Relaxed structures from a DFT study of the recoil ejection of H from the surface of initially bare Ru(0001), then modified (added H: 5.3 per nm²)

They can include metastable forms, forms that only their symmetry keeps from distorting, and reference structures, such as a clean host or a free molecule. Many lattices were held, and may come from another functional. Learned potentials proposed many of the starting structures, and made any amorphous part.

A slab (4 H and 60 Ru atoms), relaxed in r2SCAN with the first 24 atoms held:
64
Lattice="9.3427 0 0 -4.6713 8.091 0 0 0 23.5" pbc="T T F"
Ru 3.114 0 2
Ru 7.786 0 2
Ru 0.779 1.349 2
Ru 5.45 1.349 2
Ru -1.557 2.697 2
Ru 3.114 2.697 2
Ru 0.779 4.045 2
Ru 5.45 4.045 2
Ru -1.557 5.394 2
Ru 3.114 5.394 2
Ru -3.893 6.742 2
Ru 0.779 6.742 2
Ru 1.557 0 4.126
Ru 6.229 0 4.126
Ru -0.779 1.349 4.126
Ru 3.893 1.349 4.126
Ru 1.557 2.697 4.126
Ru 6.229 2.697 4.126
Ru -0.779 4.045 4.126
Ru 3.893 4.045 4.126
Ru -3.114 5.394 4.126
Ru 1.557 5.394 4.126
Ru -0.779 6.742 4.126
Ru 3.893 6.742 4.126
Ru 0.778 1.347 6.245
Ru 3.113 5.393 6.245
Ru 0.778 6.738 6.245
Ru -1.561 8.088 6.245
Ru 5.446 1.342 6.258
Ru 3.11 2.686 6.262
Ru 7.783 2.694 6.256
Ru 0.775 4.038 6.255
Ru 5.449 4.042 6.256
Ru -1.562 5.385 6.271
Ru 5.445 6.736 6.255
Ru 3.107 8.082 6.262
Ru 1.559 0.003 8.367
Ru 6.227 0.001 8.402
Ru -0.766 1.347 8.392
Ru 3.894 1.348 8.402
Ru 1.559 2.699 8.403
Ru 6.23 2.699 8.378
Ru -0.772 4.048 8.412
Ru 3.885 4.055 8.392
Ru -3.116 5.401 8.412
Ru 1.559 5.397 8.367
Ru 3.893 6.745 8.403
Ru -0.771 6.756 8.393
Ru 7.788 0.013 10.454
Ru 0.779 1.324 10.469
Ru 5.455 1.357 10.477
Ru 3.124 2.705 10.454
Ru 7.776 2.671 10.489
Ru 5.432 4.024 10.489
Ru 0.814 4.068 10.479
Ru -1.537 5.429 10.469
Ru 3.092 5.382 10.469
Ru 0.777 6.716 10.466
Ru -3.891 6.785 10.479
Ru -1.579 8.076 10.466
H 0.017 2.68 11.525
H 6.994 4.023 11.532
H 4.648 5.4 11.525
H -0.004 8.085 11.53
